Relaxed point defects in CdZn4O5 (Cmc21)

Each is one defect in a periodic cell, named by the atoms that it adds and removes. Nearby atoms may have rearranged, and its site needn't be the most stable one. Unless it was free, the lattice is the bulk crystal's, which may come from another functional.

One O vacancy (Cd8O39Zn32, charge +2), relaxed in r2SCAN:
79
Lattice="-8.3393 -2.8587 5.2687 8.3393 2.8587 5.2687 -8.3393 8.5762 0" pbc="T T T"
O -3.411 1.96 1.985
O -5.023 4.789 1.968
O -1.933 4.82 1.973
O -10.192 7.669 1.979
O -6.502 7.677 1.973
O -3.382 7.68 1.981
O -8.356 4.564 2.2
Zn -5.037 0.956 2.64
Zn -6.592 3.814 2.632
Cd -0.008 4.205 2.597
Zn -11.752 6.613 2.64
Zn -4.935 6.62 2.627
Cd -8.342 6.706 2.64
Zn -1.822 6.693 2.639
Zn -3.458 3.814 2.673
Zn -2.184 0.764 2.775
Zn 2.187 0.768 2.766
O -4.969 0.917 4.612
O -1.821 0.922 4.628
O 1.837 0.917 4.625
O -6.466 3.749 4.598
O -13.337 3.775 4.626
O -10.212 3.756 4.606
O -3.349 3.77 4.635
O 3.331 3.763 4.644
O -11.644 6.648 4.616
O -5.01 6.648 4.601
O -1.874 6.602 4.599
O 1.855 6.602 4.596
O -3.354 9.493 4.622
O -6.446 -1.955 4.655
O -0.009 3.978 4.772
O 0 9.723 4.848
O -8.324 6.853 4.86
Cd -8.33 -1.018 4.969
O -8.34 1.142 4.968
Cd -8.339 4.668 5.238
Cd -0.009 7.538 5.239
Zn -4.886 -0.938 5.265
Zn -10.152 1.925 5.273
Zn -6.532 1.921 5.27
Zn -3.41 1.93 5.311
Zn 3.423 1.92 5.312
Zn -14.911 4.752 5.263
Zn -11.75 4.773 5.265
Zn -4.937 4.784 5.266
Zn -1.776 4.763 5.274
Zn 1.755 4.768 5.266
Zn 4.903 4.787 5.269
Zn -10.07 7.616 5.296
Zn -6.573 7.61 5.301
Zn -3.411 7.615 5.268
Zn 3.393 7.621 5.259
Zn -1.764 10.464 5.27
Cd 0.011 1.865 5.364
O -4.923 -0.893 7.25
O -6.422 1.951 7.24
O -4.993 4.81 7.243
O -1.88 4.82 7.235
O 1.806 4.823 7.23
O -3.349 7.647 7.243
O -3.324 1.937 7.274
O 3.361 1.946 7.28
O -10.138 7.692 7.255
O -6.467 7.684 7.257
O -8.351 4.501 7.475
O 0.018 1.755 7.606
Zn -1.777 0.94 7.93
Zn 1.809 0.93 7.925
Zn -6.54 3.827 7.904
Zn -3.418 3.809 7.905
Cd -0.041 3.965 7.943
Zn -11.641 6.673 7.913
Cd -8.3 6.683 7.884
Zn -4.926 6.659 7.92
Zn -1.778 6.668 7.905
Zn -4.902 0.954 7.951
O -1.879 0.897 9.93
O -3.352 3.772 9.88

One Cd vacancy (Cd7O40Zn32, charge -2), loosely relaxed in r2SCAN:
79
Lattice="-8.3393 -2.8587 5.2687 8.3393 2.8587 5.2687 -8.3393 8.5762 0" pbc="T T T"
O -3.365 1.946 1.987
O -5.018 4.781 2.015
O -1.919 4.831 1.985
O -10.215 7.656 1.97
O -6.464 7.656 1.969
O -3.342 7.661 2.016
O -8.35 4.572 2.242
Cd 0.006 3.8 2.309
Zn -4.954 0.941 2.616
Zn -1.774 0.94 2.599
Zn 1.788 0.945 2.591
O 0.007 1.673 2.564
Zn -6.594 3.756 2.643
Cd -8.342 6.762 2.613
Zn -3.417 3.793 2.675
Zn -1.767 6.649 2.67
Zn -11.761 6.665 2.66
Zn -4.934 6.656 2.656
O -6.441 -1.951 4.562
O -4.986 0.941 4.6
O -1.92 0.861 4.599
O 1.963 0.859 4.591
O -10.259 3.793 4.611
O -6.439 3.791 4.609
O 0.003 4.062 4.648
O -11.679 6.646 4.636
O -4.977 6.632 4.636
O -1.874 6.602 4.641
O 1.862 6.608 4.641
O -3.289 9.494 4.642
O -13.364 3.777 4.654
O -3.329 3.774 4.655
O 3.339 3.79 4.655
O -8.33 6.829 4.853
O 0.009 9.676 4.856
O -8.345 1.341 4.961
Cd 0.021 1.865 5.004
Cd -8.35 4.637 5.231
Zn -4.99 -0.935 5.25
Zn -10.151 1.931 5.278
Zn -6.536 1.925 5.271
Zn -3.396 1.895 5.302
Zn 3.447 1.913 5.277
Zn -1.703 4.73 5.278
Zn 1.717 4.73 5.275
Zn -11.791 4.801 5.299
Zn -4.907 4.78 5.302
Zn 5.002 4.772 5.261
Zn -14.962 4.871 5.259
Cd -0.006 7.529 5.27
Zn -10.098 7.629 5.283
Zn -6.569 7.632 5.277
Zn -3.401 7.645 5.294
Zn 3.391 7.634 5.302
Zn -1.705 10.582 5.262
O -4.968 -0.91 7.249
O 0.007 1.691 7.249
O -6.411 1.969 7.248
O -10.186 7.665 7.25
O -6.476 7.665 7.243
O -3.319 1.937 7.273
O 3.339 1.932 7.254
O -4.991 4.805 7.286
O -1.796 4.767 7.262
O 1.784 4.765 7.261
O -3.341 7.644 7.277
O -8.337 4.548 7.479
Zn -4.898 0.94 7.949
Zn -1.688 0.958 7.941
Zn 1.706 0.963 7.931
Zn -6.568 3.782 7.939
Zn -3.385 3.801 7.904
Zn -1.77 6.619 7.913
Zn -11.733 6.681 7.937
Cd -8.332 6.73 7.89
Zn -4.944 6.678 7.947
Cd -0.004 3.695 8.117
O -1.88 0.908 9.842
O -3.371 3.798 9.889

One Zn vacancy (Cd8O40Zn31, charge -2), relaxed in r2SCAN:
79
Lattice="-8.3393 -2.8587 5.2687 8.3393 2.8587 5.2687 -8.3393 8.5762 0" pbc="T T T"
O -10.195 7.671 1.857
O -3.382 1.958 1.976
O -5.01 4.775 2.014
O -1.858 4.79 2.009
O -6.539 7.627 1.981
O -3.355 7.614 1.998
O -0.004 1.683 2.167
O -8.351 4.642 2.217
Zn -1.8 0.908 2.617
Zn 1.752 0.914 2.61
Zn -11.708 6.683 2.633
Zn -4.969 6.654 2.626
Zn -1.759 6.658 2.649
Zn -4.941 0.962 2.674
Zn -6.614 3.826 2.666
Zn -3.416 3.791 2.688
Cd -0.018 3.811 2.699
Cd -8.449 6.834 2.843
O -1.9 1.078 4.503
O -11.798 6.532 4.527
O 1.9 0.909 4.586
O -10.216 3.715 4.615
O -6.487 3.739 4.633
O 3.319 3.787 4.619
O -4.896 6.613 4.603
O -1.793 6.591 4.624
O 1.849 6.599 4.638
O -3.36 9.47 4.635
O -6.469 -1.933 4.653
O -5.029 0.924 4.65
O -13.35 3.746 4.665
O -3.377 3.808 4.66
O 0.027 9.762 4.669
O -8.355 1.152 4.818
O 0.002 3.911 4.927
O -8.105 6.806 4.969
Zn -1.736 10.491 5.13
Cd -8.343 -1.025 5.218
Cd -8.382 4.694 5.243
Cd 0.019 7.664 5.24
Zn -4.825 -0.959 5.272
Cd -0.042 1.621 5.279
Zn -10.11 1.889 5.303
Zn -6.601 1.899 5.306
Zn -3.403 1.894 5.288
Zn 3.426 1.924 5.277
Zn -1.758 4.735 5.279
Zn -14.935 4.779 5.264
Zn -11.731 4.797 5.275
Zn -4.969 4.777 5.308
Zn 1.739 4.753 5.299
Zn 4.9 4.779 5.282
Zn -6.418 7.646 5.285
Zn -3.335 7.618 5.274
Zn 3.392 7.615 5.306
O 3.346 1.979 7.247
O -3.313 7.638 7.243
O -5.025 -0.93 7.258
O -6.518 1.939 7.281
O -3.38 1.968 7.276
O -5.023 4.808 7.293
O -1.874 4.818 7.255
O 1.853 4.839 7.269
O -6.379 7.721 7.263
O 0.016 1.692 7.52
O -8.344 4.565 7.488
O -10.257 7.696 7.458
Cd -8.362 6.816 7.577
Cd -0.006 3.857 7.844
Zn -4.945 0.925 7.905
Zn -1.794 0.945 7.898
Zn -6.6 3.798 7.933
Zn -3.421 3.821 7.926
Zn -11.754 6.641 7.884
Zn -1.746 6.667 7.914
Zn 1.813 0.961 7.96
Zn -4.892 6.681 7.967
O -1.891 0.958 9.896
O -3.357 3.787 9.905

One interstitial O atom (Cd8O41Zn32, charge -2), loosely relaxed in r2SCAN:
81
Lattice="-8.3393 -2.8587 5.2687 8.3393 2.8587 5.2687 -8.3393 8.5762 0" pbc="T T T"
O -3.377 1.944 1.919
O -1.933 4.845 1.896
O -10.182 7.646 1.907
O -0.003 1.658 2.012
O -5.028 4.792 1.985
O -6.456 7.632 2.023
O -3.335 7.673 2.031
O -8.322 4.63 2.175
Zn -1.777 0.948 2.512
Cd -0.109 3.807 2.493
Zn 1.713 0.923 2.603
Zn -6.605 3.789 2.638
Zn -3.424 3.79 2.62
Cd -8.345 6.768 2.646
Zn -4.942 0.971 2.668
Zn -4.9 6.637 2.673
Zn -1.779 6.623 2.692
Zn -11.701 6.703 2.68
O -1.863 0.799 4.431
O -4.934 0.945 4.645
O 1.829 0.896 4.604
O -13.288 3.747 4.642
O -6.503 3.762 4.606
O -3.406 3.789 4.559
O 0.066 4.085 4.647
O -11.645 6.627 4.649
O -4.981 6.627 4.644
O 1.89 6.631 4.63
O -3.346 9.454 4.633
O -6.297 -2.043 4.722
O 3.277 3.732 4.693
O -10.169 3.829 4.675
O -1.878 6.508 4.652
O -8.337 1.142 4.797
O 0.025 9.714 4.841
O -8.307 6.842 4.885
Cd -8.289 -1.101 5.007
Zn -10.093 1.924 5.188
Zn -6.56 1.887 5.231
Zn 4.902 4.754 5.195
Cd -0.029 7.515 5.196
Zn -1.76 10.5 5.21
Zn -4.859 -0.894 5.331
Cd 0.011 1.837 5.278
Zn 3.406 1.875 5.297
Zn -14.876 4.707 5.32
Zn -4.935 4.743 5.281
Zn -11.745 4.783 5.321
Zn 1.733 4.782 5.299
Zn -6.543 7.624 5.283
Zn -3.364 7.582 5.307
Zn 3.449 7.601 5.279
Zn -10.079 7.65 5.261
Zn -3.241 1.939 5.378
Zn -1.738 4.579 5.396
Cd -8.307 4.686 5.368
O -1.566 2.7 6.37
O -6.61 1.968 7.201
O -6.397 7.615 7.244
O -10.232 7.751 7.224
O -5.032 -0.954 7.306
O 3.401 1.957 7.272
O -5.026 4.766 7.256
O 1.801 4.789 7.279
O -3.359 7.716 7.282
O -3.667 1.862 7.385
O -1.961 5.033 7.364
O -8.366 4.636 7.595
Zn -1.803 1.133 7.773
Zn -3.365 3.745 7.834
Cd -0.124 3.775 7.793
O 0.196 1.518 7.908
Zn -6.589 3.777 7.932
Zn -4.864 6.598 7.928
Zn -11.736 6.7 7.924
Cd -8.347 6.871 7.873
Zn 1.968 0.848 8.01
Zn -5.168 0.893 7.988
Zn -1.745 6.806 7.976
O -1.927 0.877 9.807
O -3.327 3.77 9.858

One interstitial O atom (Cd8O41Zn32, charge -1, atomic moments summing to 0.9 μB), loosely relaxed in r2SCAN:
81
Lattice="-8.3393 -2.8587 5.2687 8.3393 2.8587 5.2687 -8.3393 8.5762 0" pbc="T T T"
O -3.367 1.939 1.943
O -1.9 4.825 1.919
O -10.195 7.654 1.923
O -5.024 4.79 1.978
O -6.45 7.644 2.011
O -3.333 7.662 2.02
O 0.004 1.666 2.06
O -8.317 4.635 2.181
Zn -1.767 0.944 2.547
Cd -0.07 3.813 2.535
Zn 1.738 0.926 2.611
Zn -6.599 3.792 2.638
Zn -3.422 3.797 2.609
Cd -8.341 6.779 2.634
Zn -4.942 0.962 2.658
Zn -4.904 6.636 2.667
Zn -1.78 6.621 2.68
Zn -11.723 6.693 2.663
O -1.861 0.807 4.476
O -4.95 0.94 4.64
O 1.838 0.901 4.608
O -13.303 3.741 4.633
O -6.503 3.751 4.609
O -3.405 3.806 4.556
O -1.878 6.533 4.643
O -11.656 6.618 4.638
O -4.986 6.632 4.639
O 1.867 6.603 4.629
O -3.343 9.466 4.629
O -6.335 -2.025 4.691
O 3.3 3.75 4.66
O -10.176 3.81 4.669
O 0.025 4.009 4.745
O -8.335 1.13 4.83
O 0.02 9.725 4.837
O -8.316 6.846 4.874
Cd -8.292 -1.093 5.055
Zn -10.096 1.922 5.213
Zn 4.919 4.764 5.227
Cd -0.028 7.534 5.21
Zn -1.761 10.499 5.229
Zn -4.867 -0.909 5.308
Cd -0.004 1.788 5.304
Zn -6.566 1.893 5.255
Zn -3.299 1.939 5.275
Zn 3.408 1.884 5.292
Zn -14.879 4.718 5.313
Cd -8.314 4.691 5.343
Zn -11.752 4.77 5.309
Zn -4.952 4.756 5.269
Zn 1.734 4.761 5.302
Zn -10.091 7.623 5.265
Zn -6.552 7.623 5.276
Zn -3.379 7.597 5.304
Zn 3.421 7.595 5.273
Zn -1.772 4.655 5.38
O -1.671 2.736 6.374
O -6.546 1.946 7.235
O -6.422 7.617 7.239
O -10.218 7.733 7.229
O -5.008 -0.948 7.288
O -3.558 1.878 7.333
O 3.378 1.955 7.266
O -5.011 4.761 7.252
O 1.809 4.789 7.273
O -3.364 7.702 7.279
O -1.908 5.034 7.351
O -8.354 4.602 7.573
Zn -1.773 1.068 7.821
O 0.159 1.571 7.797
Cd -0.098 3.818 7.84
Zn -6.581 3.777 7.933
Zn -3.355 3.8 7.853
Zn -4.887 6.608 7.921
Zn -11.725 6.68 7.918
Cd -8.345 6.818 7.873
Zn 1.926 0.849 7.983
Zn -5.084 0.885 7.963
Zn -1.743 6.819 7.976
O -1.909 0.887 9.821
O -3.33 3.77 9.857

One interstitial Cd atom (Cd9O40Zn32, charge +2), loosely relaxed in r2SCAN:
81
Lattice="-8.3393 -2.8587 5.2687 8.3393 2.8587 5.2687 -8.3393 8.5762 0" pbc="T T T"
O -3.384 1.922 1.982
O -5.023 4.777 2.004
O -3.351 7.632 2.041
O -10.204 7.658 1.952
O -6.484 7.651 1.975
O -1.861 4.769 2.068
O -0.012 1.674 2.264
Zn -4.959 0.936 2.648
Zn -1.803 0.929 2.623
Zn 1.781 0.933 2.626
Zn -3.436 3.769 2.628
Cd 0.007 3.827 2.649
O -8.344 4.544 2.596
Zn -1.785 6.626 2.6
Zn -11.753 6.65 2.622
Cd -8.351 6.75 2.618
Zn -4.945 6.644 2.654
Zn -6.44 3.799 2.88
Cd 0.005 8.028 4.469
O -6.433 -1.905 4.595
O -5.037 0.911 4.614
O -1.894 0.918 4.585
O 1.901 0.906 4.585
O -13.379 3.75 4.647
O -3.459 3.726 4.607
O 3.457 3.695 4.584
O -11.683 6.588 4.597
O -4.925 6.602 4.63
O -3.278 9.433 4.63
O -1.714 6.572 4.669
O 1.731 6.573 4.668
O -10.264 3.707 4.788
O -6.475 3.72 4.799
O -8.364 1.098 4.943
O 0.007 4.018 4.926
O -8.325 6.907 4.901
Cd 0.007 1.766 5.207
Zn -1.913 4.604 5.199
Zn 1.933 4.599 5.196
Cd -8.376 4.708 5.206
Zn -10.154 7.644 5.205
Zn -6.493 7.635 5.206
Cd -8.315 -1.111 5.308
Zn -4.888 -0.943 5.271
Zn 3.464 1.835 5.279
Zn -3.449 1.866 5.276
Zn -11.813 4.767 5.34
Zn 4.957 4.794 5.282
Zn -14.876 4.85 5.28
Zn -3.333 7.579 5.301
Zn 3.334 7.607 5.293
Zn -1.803 10.568 5.255
Zn -10.133 1.846 5.366
Zn -6.591 1.846 5.359
Zn -4.951 4.788 5.375
Cd 0.008 6.019 6.226
O -4.993 -0.945 7.24
O -3.335 1.976 7.242
O 3.356 1.956 7.241
O -1.783 4.83 7.244
O 1.784 4.836 7.242
O -10.313 7.713 7.179
O -6.365 7.709 7.177
O -6.47 1.91 7.328
O -4.976 4.788 7.342
O -3.323 7.63 7.276
O 0.011 1.602 7.426
O -8.338 4.648 7.511
Cd -8.339 6.998 7.538
Zn -4.876 0.905 7.87
Zn -1.793 0.947 7.904
Zn 1.813 0.941 7.91
Zn -6.554 3.762 7.87
Zn -3.371 3.805 7.944
Zn -11.759 6.642 7.924
Zn -4.932 6.664 7.945
Cd 0.003 3.672 8.045
Zn -1.905 6.652 8.139
O -1.863 0.967 9.859
O -3.389 3.796 9.917
O -8.333 7.218 9.902

One interstitial Zn atom (Cd8O40Zn33, charge +2), loosely relaxed in r2SCAN:
81
Lattice="-8.3393 -2.8587 5.2687 8.3393 2.8587 5.2687 -8.3393 8.5762 0" pbc="T T T"
O -3.399 1.92 1.97
O -8.356 4.435 2.033
O -5.013 4.8 1.991
O -3.336 7.642 2.004
O -10.195 7.674 1.962
O -6.49 7.659 1.973
O -1.886 4.825 2.059
O -0.015 1.735 2.347
Zn -4.994 0.945 2.626
Zn -1.81 0.938 2.649
Zn -3.441 3.774 2.611
Cd 0.015 3.92 2.603
Zn -11.752 6.688 2.64
Cd -8.348 6.681 2.553
Zn -4.932 6.67 2.647
Zn 1.778 0.927 2.655
Zn -6.515 3.845 2.741
Zn -1.779 6.677 2.684
O -6.461 -1.926 4.575
O -5.055 0.925 4.598
O -1.879 0.92 4.608
O 1.873 0.914 4.614
O -3.484 3.715 4.595
O 3.469 3.704 4.583
O -13.327 3.775 4.629
O -11.678 6.63 4.611
O -4.977 6.628 4.621
O -3.302 9.462 4.61
O -10.19 3.755 4.666
O -6.547 3.766 4.67
O -1.818 6.587 4.688
O 1.845 6.598 4.676
O -8.337 6.838 4.783
O 0.012 9.914 4.778
O 0.002 4.153 4.916
Cd 0.01 7.81 4.926
O -8.351 1.103 5.064
Zn -1.984 4.695 5.148
Cd -0.001 1.879 5.173
Zn 1.987 4.706 5.15
Zn -10.099 7.637 5.222
Zn -6.573 7.631 5.217
Zn -4.917 -0.939 5.256
Zn 3.446 1.847 5.282
Zn -3.446 1.858 5.273
Zn -14.858 4.82 5.271
Zn -11.753 4.785 5.3
Zn -4.999 4.793 5.312
Zn 4.997 4.787 5.263
Zn -3.399 7.619 5.298
Zn 3.413 7.64 5.281
Zn -1.8 10.54 5.261
Cd -8.301 -1.139 5.405
Zn -10.134 1.919 5.357
Zn -6.567 1.921 5.351
Cd -8.374 4.723 5.379
Zn -0.008 5.559 6.372
O -5.009 -0.938 7.232
O -3.321 1.961 7.241
O 3.337 1.956 7.247
O -1.714 4.808 7.232
O 1.703 4.817 7.229
O -10.254 7.671 7.191
O -6.436 7.662 7.187
O -6.437 1.978 7.317
O -4.944 4.799 7.285
O -3.349 7.67 7.271
O 0.008 1.611 7.382
O -8.322 4.627 7.628
Cd -8.345 6.881 7.792
Zn -4.882 0.911 7.865
Zn -1.777 0.917 7.879
Zn 1.794 0.912 7.877
Zn -6.522 3.825 7.943
Zn -3.355 3.804 7.909
Zn -11.762 6.649 7.902
Zn -4.936 6.67 7.925
Zn -1.861 6.696 8.007
Cd -0.002 3.575 8.212
O -1.815 0.946 9.85
O -3.33 3.796 9.886

O in place of one Cd atom (Cd7O41Zn32, charge -2), loosely relaxed in r2SCAN:
80
Lattice="-8.3393 -2.8587 5.2687 8.3393 2.8587 5.2687 -8.3393 8.5762 0" pbc="T T T"
O -5.044 4.776 2.026
O -1.965 4.839 1.991
O -10.188 7.6 2.043
O -6.474 7.647 1.952
O -3.34 7.66 2.036
O -3.435 1.968 2.083
Cd -0.002 3.823 2.218
O -8.347 4.564 2.244
Zn -1.769 0.951 2.502
O 0.02 1.689 2.522
Zn -5.006 0.913 2.643
Zn 1.791 0.939 2.56
Zn -6.606 3.711 2.644
Zn -3.441 3.82 2.736
Zn -11.758 6.636 2.703
Zn -1.77 6.636 2.71
Cd -8.307 6.729 2.68
Zn -4.942 6.652 2.657
O -6.37 -1.966 4.52
O 1.997 0.84 4.55
O -4.99 0.931 4.622
O -1.897 0.86 4.559
O -10.279 3.806 4.602
O -6.411 3.821 4.606
O -0.002 4.112 4.557
O -4.97 6.643 4.637
O -3.273 9.517 4.641
O -13.372 3.786 4.668
O -3.318 3.793 4.707
O 3.333 3.792 4.666
O -11.663 6.646 4.67
O -1.875 6.606 4.677
O 1.864 6.592 4.68
O 0.01 9.676 4.812
Cd 0.05 1.913 4.876
O -8.313 6.789 4.915
O -8.333 1.496 5.056
O 6.454 3.818 5.234
Cd -8.353 4.568 5.249
Zn -14.981 4.889 5.243
Zn -10.073 7.635 5.25
Zn -4.973 -0.936 5.266
Zn -3.377 1.889 5.253
Zn 3.437 1.908 5.287
Zn -10.195 1.958 5.286
Zn -6.48 1.977 5.299
Zn -1.668 4.725 5.316
Zn 1.67 4.708 5.313
Zn -11.797 4.803 5.317
Zn -4.899 4.806 5.337
Cd 0.001 7.529 5.279
Zn -6.563 7.641 5.284
Zn -3.404 7.653 5.301
Zn 3.368 7.657 5.315
Zn -1.687 10.46 5.337
Zn 4.831 4.874 5.369
O 0.128 1.756 7.063
O -3.319 1.913 7.247
O -10.184 7.674 7.242
O -6.46 7.661 7.245
O -4.959 -0.909 7.259
O 3.38 1.919 7.252
O -6.385 1.988 7.269
O -1.758 4.728 7.299
O 1.723 4.714 7.294
O -4.982 4.802 7.316
O -3.333 7.63 7.279
O -8.338 4.529 7.504
Zn -1.611 0.988 7.659
Cd -8.323 6.719 7.844
Zn 1.71 0.971 7.9
Zn -3.369 3.777 7.895
Zn -1.758 6.594 7.907
Zn -11.727 6.679 7.93
Zn -4.898 0.939 7.951
Zn -6.56 3.784 7.982
Zn -4.934 6.679 7.966
Cd -0.036 3.573 8.296
O -1.016 1.502 9.414
O -3.395 3.809 9.887

O in place of one Cd atom (Cd7O41Zn32, charge -4), relaxed in r2SCAN:
80
Lattice="-8.3393 -2.8587 5.2687 8.3393 2.8587 5.2687 -8.3393 8.5762 0" pbc="T T T"
Cd 0.013 3.592 1.736
O -3.33 1.933 1.982
O -5.009 4.714 2.05
O -1.911 4.786 1.954
O -10.283 7.626 2.004
O -6.526 7.597 1.993
O -3.386 7.636 2.018
O -8.363 4.542 2.229
Zn -4.951 0.942 2.602
Zn 1.756 0.906 2.604
O -0.022 1.611 2.614
Zn -4.955 6.602 2.643
Cd -8.421 6.708 2.649
Zn -1.797 0.896 2.685
Zn -6.62 3.695 2.695
Zn -3.378 3.761 2.728
Zn -1.787 6.598 2.671
Zn -11.86 6.655 2.764
O -14.327 6.17 4.33
O -4.817 1.035 4.538
O 1.947 0.818 4.605
O -6.333 3.833 4.619
O -10.52 4.027 4.582
O 0.019 4.083 4.588
O -4.974 6.629 4.621
O -1.913 6.586 4.647
O 1.844 6.567 4.645
O -3.311 9.486 4.613
O -1.814 0.86 4.68
O -13.419 3.633 4.703
O -3.252 3.788 4.7
O 3.356 3.777 4.653
O -11.731 6.799 4.701
O -8.526 2.27 4.785
O -8.357 6.745 4.873
O -0.07 9.617 4.876
Cd 0.064 1.953 5.017
O -7.249 0.004 5.142
Zn -5.413 -0.789 5.227
Zn -6.515 1.91 5.214
Cd -8.399 4.503 5.209
Zn -6.604 7.568 5.245
Zn -3.309 1.896 5.342
Zn 3.433 1.894 5.263
Zn -10.378 2.182 5.261
Zn -15.026 4.719 5.285
Zn -1.619 4.723 5.34
Zn 1.699 4.686 5.282
Zn 5.022 4.749 5.267
Zn -4.844 4.789 5.339
Zn -12.046 4.979 5.283
Cd -0.026 7.458 5.268
Zn 3.37 7.536 5.348
Zn -10.106 7.605 5.323
Zn -3.423 7.65 5.307
Zn -1.761 10.558 5.299
O 3.307 1.935 7.219
O -6.423 1.977 7.233
O -6.513 7.585 7.193
O -5.025 -0.93 7.256
O 0.014 1.705 7.291
O -3.312 1.915 7.317
O -1.75 4.734 7.316
O 1.76 4.725 7.266
O -4.979 4.803 7.321
O -3.383 7.649 7.277
O -10.189 7.653 7.299
O -8.364 4.526 7.507
Zn -4.947 0.937 7.928
Zn 1.687 0.906 7.883
Zn -6.584 3.754 7.934
Zn -3.364 3.797 7.901
Zn -11.774 6.669 7.889
Cd -8.349 6.68 7.892
Zn -1.675 0.946 7.957
Zn -1.792 6.589 7.959
Zn -4.972 6.687 8.012
Cd 0.071 3.596 8.474
O -1.847 0.889 9.869
O -3.372 3.765 9.893

O in place of one Cd atom (Cd7O41Zn32, charge -1, atomic moments summing to 0.9 μB), loosely relaxed in r2SCAN:
80
Lattice="-8.3393 -2.8587 5.2687 8.3393 2.8587 5.2687 -8.3393 8.5762 0" pbc="T T T"
O -5.008 4.787 2.024
O -1.934 4.837 1.984
O -6.465 7.656 1.95
O -3.329 7.667 2.034
O -3.378 1.955 2.073
O -10.199 7.623 2.059
Cd 0.003 3.813 2.225
O -8.336 4.567 2.241
O -0.013 1.672 2.516
Zn -4.981 0.925 2.644
Zn 1.776 0.944 2.559
Zn -6.579 3.754 2.649
Zn -1.787 0.925 2.653
Zn -3.41 3.829 2.736
Zn -11.769 6.632 2.71
Zn -1.762 6.641 2.702
Cd -8.292 6.732 2.673
Zn -4.931 6.664 2.657
O -6.486 -1.918 4.559
O -4.992 0.942 4.624
O 1.98 0.851 4.552
O -10.265 3.808 4.602
O -6.429 3.809 4.613
O 0.015 4.114 4.571
O -4.988 6.642 4.637
O -3.305 9.496 4.646
O -1.887 0.873 4.679
O -13.376 3.81 4.655
O -3.32 3.792 4.706
O 3.367 3.779 4.673
O -1.872 6.609 4.668
O 1.901 6.601 4.658
O -11.705 6.652 4.676
O 0.01 9.662 4.843
Cd 0.076 1.931 4.892
O -8.329 6.808 4.904
O -8.339 1.378 5.015
O 6.399 3.731 5.029
Zn -14.977 4.894 5.247
Zn -5.023 -0.932 5.262
Zn -3.416 1.914 5.282
Zn 3.418 1.892 5.307
Zn -10.165 1.96 5.28
Zn -6.516 1.963 5.297
Cd -8.35 4.602 5.259
Zn -1.671 4.732 5.301
Zn 1.704 4.73 5.284
Zn -11.791 4.798 5.315
Zn -4.916 4.804 5.325
Cd 0.022 7.494 5.273
Zn -10.098 7.592 5.272
Zn -6.574 7.647 5.283
Zn -3.413 7.625 5.304
Zn 3.381 7.689 5.312
Zn 4.783 4.918 5.391
Zn -1.712 10.315 5.387
O 0.122 1.789 7.112
O -6.471 7.675 7.247
O -4.969 -0.909 7.257
O -3.294 1.925 7.298
O 3.367 1.928 7.272
O -6.382 1.967 7.264
O -4.982 4.804 7.303
O -1.763 4.752 7.28
O 1.786 4.76 7.26
O -3.338 7.637 7.283
O -10.173 7.677 7.275
Zn -1.594 1.005 7.47
O -8.326 4.531 7.506
Zn 1.721 0.965 7.92
Zn -3.37 3.813 7.894
Zn -1.756 6.617 7.907
Zn -11.738 6.68 7.931
Cd -8.309 6.704 7.876
Zn -4.894 0.927 7.953
Zn -6.553 3.772 7.963
Zn -4.943 6.678 7.95
Cd 0.019 3.704 8.184
O -1.016 1.345 9.438
O -3.376 3.813 9.887

O in place of one Cd atom (Cd7O41Zn32, charge -3, atomic moments summing to 0.9 μB), loosely relaxed in r2SCAN:
80
Lattice="-8.3393 -2.8587 5.2687 8.3393 2.8587 5.2687 -8.3393 8.5762 0" pbc="T T T"
O -3.335 1.931 1.977
Cd 0.036 3.675 1.981
O -5.005 4.733 2.026
O -1.912 4.788 1.971
O -10.263 7.623 1.994
O -6.514 7.596 2.006
O -3.376 7.635 2.032
O -8.358 4.541 2.246
Zn -4.945 0.942 2.598
Zn 1.765 0.9 2.611
O -0.012 1.616 2.593
Zn -1.789 0.899 2.656
Zn -6.601 3.707 2.66
Zn -3.395 3.76 2.715
Zn -4.95 6.607 2.667
Zn -1.781 6.605 2.679
Zn -11.83 6.655 2.726
Cd -8.406 6.713 2.665
O -14.618 6.354 4.44
O 0.026 4.07 4.544
O 1.942 0.813 4.612
O -4.844 1.02 4.553
O -6.327 3.815 4.597
O -10.445 3.957 4.593
O -4.983 6.628 4.642
O 1.846 6.576 4.644
O -3.315 9.489 4.627
O -1.842 0.831 4.651
O -13.419 3.709 4.682
O -3.255 3.779 4.688
O 3.347 3.772 4.655
O -1.903 6.582 4.653
O -11.791 6.75 4.684
O -8.466 2.133 4.851
O -8.376 6.732 4.894
O -0.061 9.619 4.858
Cd 0.043 1.922 5.006
O -7.297 0.023 5.126
Zn -5.3 -0.8 5.242
Zn -6.488 1.921 5.219
Cd -8.361 4.476 5.201
Zn -3.305 1.893 5.33
Zn 3.422 1.892 5.274
Zn -10.346 2.116 5.285
Zn -15.032 4.74 5.306
Zn -1.618 4.713 5.312
Zn 1.699 4.69 5.276
Zn -4.842 4.784 5.33
Zn 5.01 4.755 5.258
Zn -11.962 4.92 5.313
Cd -0.023 7.472 5.279
Zn -10.143 7.584 5.311
Zn -6.619 7.568 5.264
Zn -3.418 7.648 5.303
Zn 3.362 7.583 5.319
Zn -1.746 10.564 5.284
O 3.306 1.928 7.241
O -6.404 1.98 7.222
O -6.509 7.608 7.222
O -5.025 -0.922 7.254
O -0.003 1.72 7.266
O -3.309 1.917 7.303
O -1.747 4.738 7.297
O 1.763 4.723 7.261
O -4.979 4.795 7.312
O -10.206 7.649 7.283
O -3.374 7.642 7.281
O -8.358 4.514 7.485
Zn -4.926 0.942 7.939
Zn 1.673 0.922 7.866
Zn -6.582 3.76 7.937
Zn -3.361 3.793 7.892
Zn -1.792 6.596 7.938
Zn -11.777 6.67 7.912
Cd -8.36 6.675 7.876
Zn -1.674 0.941 7.951
Zn -4.969 6.671 7.981
Cd 0.039 3.632 8.358
O -1.861 0.895 9.858
O -3.382 3.778 9.884
